Relaxed structures from a DFT study of Ru on Al's site at the 1/2⟨110⟩ edge dislocation in Al (Fm-3m)

They can include metastable forms and reference structures, such as a clean host or a free molecule. Learned potentials proposed many of the starting structures, and made any amorphous part.

The defect in the dipole's cell (Al743Ru), relaxed in PBEsol with the first 504 atoms held:
744
Lattice="44.2214 0 0 0.0733 27.8419 2.4589 0 0 9.8355" pbc="T T T"
Al 5.705 1.381 0.748
Al 17.616 1.38 0.744
Al 8.663 1.494 0.717
Al 11.652 1.538 0.703
Al 14.649 1.497 0.713
Al 38.201 0.826 0.834
Al 41.128 0.952 0.814
Al 23.516 1.069 0.798
Al 44.054 1.094 0.795
Al 2.763 1.239 0.775
Al 20.571 1.227 0.774
Al 29.549 7.71 0.784
Al 32.38 7.662 0.786
Al 35.214 7.672 0.785
Al 38.047 7.735 0.78
Al 26.724 7.805 0.781
Al 40.875 7.838 0.775
Al 23.913 7.932 0.781
Al 43.688 7.966 0.775
Al 2.254 8.104 0.787
Al 21.132 8.079 0.795
Al 18.395 8.247 0.841
Al 4.997 8.258 0.827
Al 7.69 8.405 0.917
Al 15.707 8.394 0.939
Al 10.361 8.413 1.019
Al 13.035 8.398 1.031
Al 7.086 3.719 1.524
Al 16.238 3.718 1.517
Al 10.112 3.793 1.476
Al 13.195 3.79 1.47
Al 33.798 3.027 1.644
Al 27.994 3.139 1.628
Al 30.898 3.052 1.641
Al 36.697 3.073 1.636
Al 39.597 3.172 1.621
Al 25.085 3.265 1.61
Al 42.499 3.298 1.605
Al 1.188 3.435 1.587
Al 22.164 3.411 1.589
Al 4.118 3.578 1.564
Al 19.221 3.568 1.561
Al 39.405 10.11 1.591
Al 42.198 10.234 1.595
Al 0.751 10.38 1.605
Al 22.637 10.352 1.61
Al 3.505 10.539 1.625
Al 19.889 10.521 1.634
Al 0.529 17.454 1.637
Al 3.306 17.599 1.646
Al 6.101 17.719 1.649
Al 17.312 17.719 1.646
Al 8.904 17.8 1.65
Al 11.71 17.828 1.65
Al 14.514 17.8 1.649
Al 6.241 10.697 1.658
Al 17.155 10.689 1.668
Al 8.977 10.79 1.696
Al 11.7 10.8 1.716
Al 14.421 10.78 1.704
Al 11.655 6.036 2.095
Al 8.524 6.027 2.199
Al 14.783 6.018 2.173
Al 5.454 5.922 2.335
Al 17.883 5.912 2.322
Al 32.364 5.342 2.441
Al 29.497 5.393 2.436
Al 35.23 5.352 2.439
Al 38.097 5.42 2.431
Al 26.625 5.492 2.425
Al 40.967 5.527 2.42
Al 23.745 5.62 2.411
Al 43.842 5.652 2.407
Al 2.512 5.784 2.388
Al 20.845 5.761 2.386
Al 40.745 12.508 2.413
Al 43.51 12.657 2.426
Al 2.047 12.819 2.445
Al 21.346 12.799 2.448
Al 1.468 26.739 2.443
Al 22.008 26.727 2.445
Al 4.394 26.88 2.424
Al 19.069 26.879 2.423
Al 7.321 27.003 2.404
Al 16.133 27.007 2.401
Al 4.802 12.976 2.467
Al 18.598 12.964 2.473
Al 7.563 13.094 2.491
Al 10.326 13.146 2.512
Al 13.083 13.143 2.515
Al 15.841 13.085 2.497
Al 43.249 19.729 2.456
Al 1.818 19.867 2.466
Al 4.633 19.992 2.464
Al 18.784 19.995 2.46
Al 7.463 20.091 2.46
Al 10.297 20.148 2.455
Al 13.13 20.15 2.454
Al 15.961 20.096 2.456
Al 42.76 26.595 2.463
Al 22.045 1.147 3.245
Al 1.297 1.166 3.244
Al 4.233 1.311 3.221
Al 19.095 1.305 3.219
Al 7.181 1.444 3.191
Al 16.135 1.446 3.186
Al 10.153 1.526 3.166
Al 13.155 1.528 3.164
Al 30.964 7.679 3.245
Al 33.797 7.66 3.245
Al 36.631 7.697 3.241
Al 28.135 7.753 3.241
Al 39.463 7.782 3.236
Al 25.316 7.866 3.239
Al 42.284 7.9 3.233
Al 0.865 8.034 3.237
Al 22.517 8.003 3.244
Al 42.077 14.936 3.246
Al 39.665 0.886 3.283
Al 42.591 1.023 3.263
Al 3.632 8.179 3.261
Al 19.757 8.16 3.271
Al 6.349 8.34 3.325
Al 17.047 8.333 3.343
Al 0.611 15.098 3.266
Al 20.027 15.244 3.281
Al 3.373 15.255 3.282
Al 6.145 15.385 3.292
Al 17.263 15.379 3.293
Al 8.927 15.467 3.3
Al 11.709 15.494 3.305
Al 14.488 15.464 3.302
Al 0.233 22.114 3.297
Al 3.112 22.243 3.283
Al 5.983 22.359 3.272
Al 8.851 22.444 3.263
Al 14.583 22.448 3.261
Al 17.453 22.364 3.269
Al 11.717 22.477 3.258
Al 9.027 8.428 3.433
Al 11.697 8.394 3.499
Al 14.37 8.41 3.452
Al 11.652 3.796 3.923
Al 2.65 3.506 4.036
Al 20.697 3.488 4.035
Al 17.735 3.647 4
Al 5.596 3.651 4.005
Al 8.59 3.769 3.958
Al 14.726 3.768 3.95
Al 38.005 10.061 4.05
Al 32.348 3.03 4.102
Al 35.247 3.042 4.1
Al 29.447 3.089 4.094
Al 38.147 3.118 4.088
Al 26.541 3.199 4.078
Al 41.047 3.233 4.072
Al 23.627 3.337 4.059
Al 43.952 3.366 4.055
Al 40.803 10.168 4.051
Al 24.019 10.274 4.062
Al 43.587 10.305 4.057
Al 21.261 10.434 4.079
Al 2.13 10.458 4.072
Al 4.874 10.62 4.099
Al 18.521 10.609 4.109
Al 15.787 10.747 4.146
Al 7.609 10.757 4.136
Al 43.371 17.377 4.088
Al 1.915 17.529 4.102
Al 4.702 17.663 4.107
Al 18.706 17.662 4.103
Al 7.502 17.765 4.108
Al 10.307 17.821 4.109
Al 13.113 17.821 4.108
Al 15.914 17.766 4.107
Al 42.873 24.327 4.119
Al 1.567 24.467 4.101
Al 4.472 24.598 4.084
Al 18.979 24.6 4.082
Al 7.372 24.71 4.068
Al 16.072 24.715 4.065
Al 10.271 24.779 4.057
Al 13.17 24.782 4.056
Al 10.341 10.801 4.169
Al 13.059 10.794 4.173
Al 10.096 6.039 4.586
Al 13.213 6.032 4.57
Al 6.968 5.985 4.738
Al 16.353 5.978 4.715
Al 19.376 5.836 4.822
Al 3.973 5.853 4.828
Al 11.724 27.094 4.846
Al 33.797 5.339 4.899
Al 28.062 5.438 4.89
Al 30.931 5.361 4.898
Al 36.663 5.38 4.894
Al 39.532 5.47 4.885
Al 25.187 5.554 4.878
Al 42.403 5.588 4.873
Al 1.063 5.718 4.858
Al 22.299 5.689 4.859
Al 42.129 12.58 4.878
Al 0.669 12.738 4.894
Al 3.424 12.899 4.914
Al 19.973 12.884 4.919
Al 6.181 13.042 4.938
Al 17.221 13.032 4.944
Al 0.419 19.799 4.922
Al 3.223 19.931 4.925
Al 6.047 20.046 4.921
Al 17.374 20.05 4.917
Al 8.88 20.126 4.916
Al 14.546 20.129 4.914
Al 11.713 20.156 4.913
Al 41.292 26.522 4.933
Al 44.226 26.667 4.911
Al 2.931 26.811 4.892
Al 20.538 26.804 4.893
Al 5.857 26.946 4.872
Al 17.601 26.947 4.871
Al 8.787 27.05 4.854
Al 14.664 27.054 4.852
Al 8.945 13.128 4.961
Al 14.462 13.121 4.967
Al 11.705 13.151 4.976
Al 8.663 1.494 5.635
Al 11.652 1.538 5.621
Al 14.649 1.497 5.631
Al 41.128 0.952 5.732
Al 23.516 1.069 5.716
Al 44.054 1.094 5.713
Al 2.763 1.239 5.692
Al 20.571 1.227 5.692
Al 5.705 1.381 5.666
Al 17.616 1.38 5.662
Al 29.549 7.71 5.702
Al 32.38 7.662 5.704
Al 35.214 7.672 5.702
Al 38.047 7.735 5.698
Al 26.724 7.805 5.698
Al 40.875 7.838 5.693
Al 23.913 7.932 5.698
Al 43.688 7.966 5.693
Al 2.254 8.104 5.704
Al 21.132 8.079 5.712
Al 4.997 8.258 5.745
Al 43.454 15.017 5.716
Al 1.99 15.178 5.734
Al 4.758 15.325 5.746
Al 18.647 15.317 5.747
Al 1.674 22.179 5.749
Al 4.548 22.304 5.736
Al 18.89 22.308 5.734
Al 7.418 22.407 5.726
Al 16.018 22.412 5.723
Al 10.284 22.468 5.719
Al 13.15 22.47 5.718
Al 38.201 0.826 5.752
Al 18.395 8.247 5.759
Al 7.69 8.405 5.835
Al 7.536 15.433 5.756
Al 15.876 15.428 5.757
Al 10.318 15.488 5.762
Al 13.099 15.486 5.763
Al 43.008 22.048 5.767
Al 10.361 8.413 5.937
Al 13.035 8.397 5.948
Al 15.707 8.394 5.856
Al 7.086 3.719 6.442
Al 16.238 3.718 6.435
Al 10.112 3.792 6.393
Al 13.195 3.789 6.388
Al 27.994 3.139 6.546
Al 39.597 3.172 6.539
Al 25.085 3.265 6.528
Al 42.499 3.298 6.522
Al 1.188 3.435 6.505
Al 22.164 3.411 6.507
Al 4.118 3.578 6.481
Al 19.221 3.568 6.479
Al 39.405 10.11 6.509
Al 42.198 10.234 6.512
Al 0.751 10.38 6.522
Al 22.637 10.352 6.528
Al 3.505 10.539 6.543
Al 20.435 24.532 6.55
Al 5.922 24.658 6.534
Al 17.525 24.662 6.532
Al 8.822 24.752 6.52
Al 11.72 24.79 6.514
Al 14.621 24.756 6.518
Al 33.798 3.027 6.561
Al 30.898 3.052 6.558
Al 36.697 3.073 6.554
Al 19.889 10.521 6.552
Al 6.241 10.697 6.576
Al 17.155 10.689 6.586
Al 8.977 10.79 6.614
Al 11.7 10.8 6.634
Al 14.421 10.78 6.622
Al 0.529 17.454 6.555
Al 3.306 17.599 6.564
Al 6.101 17.719 6.567
Al 17.312 17.719 6.564
Al 8.904 17.8 6.567
Al 11.71 17.828 6.567
Al 14.514 17.8 6.566
Al 41.407 24.255 6.591
Al 0.112 24.398 6.568
Al 3.02 24.534 6.551
Al 11.655 6.036 7.013
Al 8.525 6.027 7.116
Al 14.782 6.018 7.09
Al 17.883 5.912 7.24
Al 38.097 5.42 7.349
Al 26.625 5.492 7.343
Al 40.967 5.527 7.338
Al 23.745 5.62 7.328
Al 43.842 5.652 7.325
Al 2.512 5.784 7.306
Al 20.845 5.761 7.304
Al 5.454 5.922 7.253
Al 40.745 12.508 7.331
Al 43.51 12.657 7.344
Al 4.394 26.88 7.342
Al 19.069 26.879 7.341
Al 7.321 27.003 7.321
Al 16.133 27.007 7.319
Al 10.255 27.081 7.307
Al 13.195 27.084 7.307
Al 32.364 5.342 7.358
Al 29.497 5.393 7.354
Al 35.23 5.352 7.356
Al 2.047 12.819 7.362
Al 21.346 12.799 7.365
Al 4.802 12.976 7.385
Al 18.598 12.964 7.391
Al 7.563 13.094 7.408
Al 10.326 13.146 7.43
Al 13.083 13.143 7.433
Al 15.841 13.085 7.415
Al 43.249 19.729 7.374
Al 1.818 19.867 7.383
Al 4.633 19.992 7.382
Al 18.784 19.995 7.377
Al 7.463 20.091 7.377
Al 10.297 20.148 7.373
Al 13.13 20.15 7.372
Al 15.961 20.096 7.374
Al 42.76 26.595 7.38
Al 1.468 26.739 7.361
Al 22.008 26.727 7.363
Al 4.233 1.311 8.139
Al 19.095 1.305 8.136
Al 7.181 1.444 8.108
Al 16.135 1.446 8.104
Al 10.153 1.526 8.083
Al 13.154 1.528 8.081
Al 39.665 0.886 8.2
Al 42.591 1.023 8.18
Al 22.045 1.147 8.163
Al 1.297 1.166 8.161
Al 30.964 7.68 8.162
Al 33.797 7.66 8.162
Al 36.631 7.697 8.159
Al 28.135 7.753 8.158
Al 39.463 7.782 8.153
Al 25.316 7.866 8.156
Al 42.284 7.9 8.15
Al 0.865 8.034 8.155
Al 22.518 8.003 8.161
Al 3.632 8.179 8.178
Al 19.757 8.159 8.188
Al 6.349 8.34 8.242
Al 42.077 14.936 8.164
Al 0.611 15.098 8.184
Al 20.027 15.244 8.198
Al 3.373 15.255 8.199
Al 6.145 15.385 8.21
Al 17.263 15.379 8.211
Al 8.927 15.467 8.218
Al 11.709 15.494 8.223
Al 14.488 15.464 8.22
Al 0.233 22.114 8.215
Al 3.112 22.243 8.201
Al 5.983 22.359 8.19
Al 8.851 22.444 8.18
Al 14.583 22.448 8.178
Al 17.453 22.364 8.187
Al 11.717 22.477 8.176
Al 17.047 8.334 8.26
Al 9.026 8.428 8.35
Al 11.697 8.394 8.416
Al 14.37 8.41 8.369
Al 11.652 3.796 8.841
Al 17.735 3.647 8.917
Al 5.597 3.651 8.922
Al 8.59 3.769 8.875
Al 14.726 3.768 8.867
Al 32.348 3.03 9.02
Al 35.247 3.042 9.017
Al 29.447 3.089 9.011
Al 38.147 3.118 9.005
Al 26.541 3.199 8.996
Al 41.047 3.233 8.989
Al 23.627 3.337 8.976
Al 43.952 3.366 8.972
Al 2.649 3.506 8.953
Al 20.697 3.488 8.953
Al 38.005 10.061 8.967
Al 40.803 10.168 8.969
Al 24.019 10.274 8.979
Al 43.587 10.305 8.975
Al 21.261 10.434 8.996
Al 2.13 10.458 8.99
Al 4.874 10.62 9.017
Al 18.522 10.609 9.026
Al 43.371 17.377 9.005
Al 1.915 17.529 9.019
Al 4.702 17.663 9.024
Al 18.706 17.662 9.021
Al 7.502 17.765 9.025
Al 10.307 17.821 9.026
Al 13.113 17.821 9.025
Al 15.914 17.766 9.024
Al 42.874 24.327 9.037
Al 1.567 24.467 9.018
Al 4.472 24.598 9.001
Al 18.979 24.6 8.999
Al 7.372 24.71 8.985
Al 16.072 24.715 8.983
Al 10.271 24.779 8.975
Al 13.17 24.782 8.974
Al 15.787 10.747 9.063
Al 7.609 10.757 9.053
Al 10.341 10.801 9.086
Al 13.059 10.794 9.09
Al 10.095 6.039 9.503
Al 13.213 6.032 9.488
Al 16.352 5.978 9.631
Al 19.376 5.836 9.739
Al 3.973 5.853 9.745
Al 6.968 5.985 9.654
Al 33.797 5.339 9.816
Al 28.062 5.438 9.807
Al 30.931 5.361 9.815
Al 36.663 5.38 9.811
Al 39.532 5.47 9.802
Al 25.187 5.554 9.795
Al 42.403 5.588 9.79
Al 1.063 5.718 9.775
Al 22.299 5.689 9.777
Al 42.129 12.58 9.795
Al 0.669 12.738 9.811
Al 3.424 12.899 9.832
Al 19.973 12.884 9.837
Al 0.419 19.799 9.839
Al 3.223 19.932 9.842
Al 6.047 20.046 9.838
Al 17.374 20.05 9.834
Al 8.88 20.126 9.833
Al 14.546 20.129 9.831
Al 11.713 20.156 9.83
Al 44.226 26.667 9.828
Al 2.931 26.811 9.81
Al 20.538 26.804 9.81
Al 5.857 26.946 9.79
Al 17.601 26.948 9.788
Al 8.787 27.05 9.771
Al 11.724 27.094 9.764
Al 14.664 27.054 9.77
Al 6.181 13.042 9.855
Al 17.221 13.032 9.861
Al 8.945 13.128 9.878
Al 14.462 13.122 9.884
Al 11.705 13.151 9.893
Al 41.292 26.522 9.85
Al 43.454 15.017 10.633
Al 7.418 22.407 10.643
Al 16.018 22.412 10.64
Al 10.284 22.468 10.636
Al 13.15 22.47 10.635
Al 1.99 15.178 10.651
Al 4.758 15.325 10.664
Al 18.647 15.317 10.664
Al 7.536 15.433 10.673
Al 15.876 15.428 10.674
Al 10.318 15.488 10.68
Al 13.099 15.486 10.681
Al 43.008 22.048 10.684
Al 1.674 22.179 10.666
Al 4.548 22.304 10.654
Al 18.89 22.308 10.651
Al 17.525 24.662 11.449
Al 8.822 24.751 11.437
Al 11.72 24.79 11.431
Al 14.621 24.756 11.435
Al 41.407 24.255 11.508
Al 0.112 24.398 11.485
Al 3.02 24.534 11.468
Al 20.435 24.532 11.468
Al 5.922 24.658 11.452
Al 10.255 27.081 12.225
Al 13.195 27.084 12.224
Al 32.323 0.717 0.843
Al 35.254 0.724 0.846
Al 29.393 0.795 0.826
Al 26.457 0.921 0.811
Al 31.11 17.08 1.515
Al 30.99 10.008 1.593
Al 33.796 9.984 1.594
Al 36.602 10.022 1.591
Al 28.192 10.086 1.596
Al 25.407 10.207 1.599
Al 33.842 16.985 1.558
Al 36.542 17.022 1.569
Al 28.335 17.098 1.598
Al 39.265 17.139 1.593
Al 25.623 17.29 1.621
Al 41.998 17.299 1.62
Al 22.877 17.451 1.633
Al 20.102 17.596 1.643
Al 32.468 19.451 2.147
Al 35.125 19.388 2.241
Al 29.837 19.349 2.305
Al 37.8 19.425 2.343
Al 32.404 12.321 2.398
Al 35.187 12.328 2.403
Al 29.629 12.381 2.403
Al 37.971 12.391 2.407
Al 26.858 12.492 2.417
Al 24.098 12.637 2.43
Al 27.169 19.558 2.412
Al 40.5 19.58 2.425
Al 24.404 19.726 2.45
Al 21.607 19.862 2.461
Al 33.84 26.239 2.521
Al 30.869 26.291 2.505
Al 36.856 26.331 2.518
Al 27.911 26.415 2.473
Al 39.816 26.45 2.485
Al 24.946 26.575 2.46
Al 31.046 14.682 3.205
Al 33.807 14.651 3.203
Al 36.569 14.685 3.212
Al 28.284 14.774 3.232
Al 39.327 14.788 3.227
Al 25.533 14.923 3.248
Al 30.859 0.745 3.297
Al 33.789 0.708 3.306
Al 36.727 0.766 3.299
Al 27.923 0.856 3.277
Al 24.984 0.996 3.262
Al 22.784 15.086 3.265
Al 26.126 21.957 3.304
Al 41.548 21.982 3.329
Al 23.208 22.106 3.291
Al 20.326 22.24 3.28
Al 29.146 21.784 3.387
Al 38.557 21.845 3.407
Al 32.252 21.744 3.579
Al 35.451 21.765 3.596
Al 32.456 17.028 3.957
Al 35.176 17.003 4.017
Al 29.73 17.067 3.997
Al 37.898 17.071 4.04
Al 29.591 10.043 4.053
Al 32.391 9.991 4.053
Al 35.198 9.996 4.051
Al 26.798 10.141 4.056
Al 26.995 17.207 4.075
Al 40.63 17.217 4.066
Al 24.255 17.371 4.089
Al 21.489 17.522 4.097
Al 27.772 24.153 4.115
Al 39.921 24.183 4.145
Al 24.809 24.313 4.11
Al 21.887 24.458 4.098
Al 30.762 24.023 4.178
Al 33.84 23.971 4.208
Al 36.923 24.05 4.2
Al 31.156 19.373 4.75
Al 33.808 19.413 4.666
Al 36.471 19.385 4.755
Al 31.015 12.347 4.863
Al 33.794 12.313 4.862
Al 28.242 12.427 4.873
Al 36.579 12.352 4.864
Al 39.359 12.445 4.87
Al 25.479 12.564 4.882
Al 22.724 12.72 4.899
Al 28.493 19.481 4.877
Al 39.15 19.496 4.851
Al 25.775 19.65 4.903
Al 41.87 19.657 4.903
Al 23.001 19.793 4.917
Al 20.199 19.93 4.921
Al 29.381 26.36 4.947
Al 26.422 26.5 4.92
Al 23.473 26.651 4.91
Al 32.354 26.256 4.98
Al 35.348 26.267 4.984
Al 38.336 26.383 4.963
Al 29.39 0.797 5.749
Al 26.45 0.925 5.732
Al 29.661 14.717 5.678
Al 32.425 14.655 5.656
Al 35.186 14.661 5.659
Al 37.946 14.735 5.678
Al 26.912 14.858 5.699
Al 40.702 14.86 5.695
Al 24.163 15.013 5.718
Al 21.409 15.168 5.732
Al 21.761 22.174 5.746
Al 32.325 0.718 5.764
Al 35.26 0.726 5.763
Al 27.56 21.911 5.772
Al 40.071 21.915 5.814
Al 24.646 22.042 5.754
Al 30.637 21.773 5.949
Al 37.01 21.79 5.962
Al 33.745 21.715 6.122
Al 31.086 17 6.419
Al 30.99 10.011 6.512
Al 33.793 9.99 6.512
Al 36.602 10.021 6.51
Al 28.194 10.092 6.515
Al 25.407 10.208 6.517
Al 33.799 16.983 6.466
Al 36.518 17.033 6.489
Al 39.257 17.14 6.513
Al 28.387 17.15 6.527
Al 25.65 17.305 6.549
Al 41.996 17.298 6.537
Al 22.881 17.449 6.553
Al 20.104 17.595 6.561
Al 29.235 24.106 6.597
Al 38.433 24.109 6.628
Al 26.268 24.253 6.571
Al 23.34 24.39 6.564
Al 32.27 23.988 6.662
Al 35.361 23.972 6.675
Al 32.469 19.288 7.207
Al 35.119 19.395 7.163
Al 32.4 12.331 7.322
Al 35.185 12.33 7.322
Al 29.632 12.388 7.33
Al 37.969 12.395 7.325
Al 26.86 12.5 7.336
Al 24.101 12.643 7.348
Al 37.796 19.424 7.268
Al 40.499 19.579 7.34
Al 29.887 19.454 7.361
Al 27.18 19.6 7.354
Al 24.408 19.724 7.371
Al 21.608 19.861 7.38
Al 33.848 26.243 7.445
Al 30.861 26.296 7.432
Al 36.839 26.311 7.429
Al 27.892 26.434 7.398
Al 39.814 26.45 7.405
Al 24.942 26.58 7.375
Al 31.046 14.735 8.136
Al 33.804 14.652 8.119
Al 36.561 14.696 8.126
Al 28.288 14.786 8.148
Al 39.325 14.79 8.145
Al 30.861 0.747 8.214
Al 33.787 0.705 8.222
Al 36.722 0.764 8.216
Al 27.926 0.851 8.197
Al 24.982 0.999 8.183
Al 25.541 14.937 8.165
Al 22.786 15.088 8.182
Al 26.086 21.986 8.222
Al 41.55 21.981 8.243
Al 23.202 22.106 8.21
Al 20.325 22.24 8.198
Al 38.57 21.846 8.328
Al 29.001 21.871 8.262
Al 32.084 21.605 8.507
Al 35.398 21.751 8.503
Al 35.15 17.019 8.937
Al 32.448 17.053 8.939
Al 29.593 10.043 8.973
Al 32.389 9.992 8.972
Al 35.197 9.999 8.969
Al 26.8 10.147 8.973
Al 29.75 17.133 8.959
Al 37.89 17.074 8.955
Al 27.025 17.233 8.993
Al 40.627 17.217 8.984
Al 24.265 17.376 9.002
Al 21.494 17.522 9.016
Al 24.803 24.322 9.03
Al 21.887 24.459 9.017
Al 33.779 23.929 9.122
Al 30.751 23.961 9.086
Al 36.921 24.039 9.1
Al 27.739 24.186 9.056
Al 39.925 24.184 9.066
Al 33.752 19.442 9.615
Ru 31.177 19.236 9.704
Al 36.451 19.386 9.667
Al 33.791 12.32 9.78
Al 28.247 12.436 9.79
Al 31.016 12.377 9.78
Al 36.579 12.352 9.779
Al 39.36 12.445 9.785
Al 25.478 12.561 9.797
Al 22.723 12.719 9.814
Al 28.592 19.534 9.767
Al 39.141 19.498 9.769
Al 25.804 19.656 9.814
Al 41.867 19.658 9.82
Al 23.013 19.793 9.835
Al 20.2 19.929 9.838
Al 23.472 26.652 9.83
Al 32.347 26.234 9.895
Al 29.391 26.341 9.871
Al 35.337 26.257 9.891
Al 38.33 26.381 9.874
Al 26.415 26.507 9.851
Al 32.427 14.7 10.579
Al 35.19 14.659 10.58
Al 37.947 14.73 10.594
Al 26.905 14.84 10.611
Al 29.671 14.769 10.592
Al 40.702 14.859 10.613
Al 24.162 15.006 10.632
Al 21.409 15.168 10.65
Al 27.59 21.902 10.711
Al 40.075 21.912 10.735
Al 24.653 22.038 10.676
Al 21.763 22.174 10.662
Al 30.629 21.619 10.806
Al 37.014 21.791 10.859
Al 33.947 21.793 11.009
Al 29.278 24.051 11.517
Al 38.431 24.109 11.543
Al 26.284 24.238 11.503
Al 23.346 24.386 11.482
Al 32.257 23.933 11.56
Al 35.423 24.03 11.589
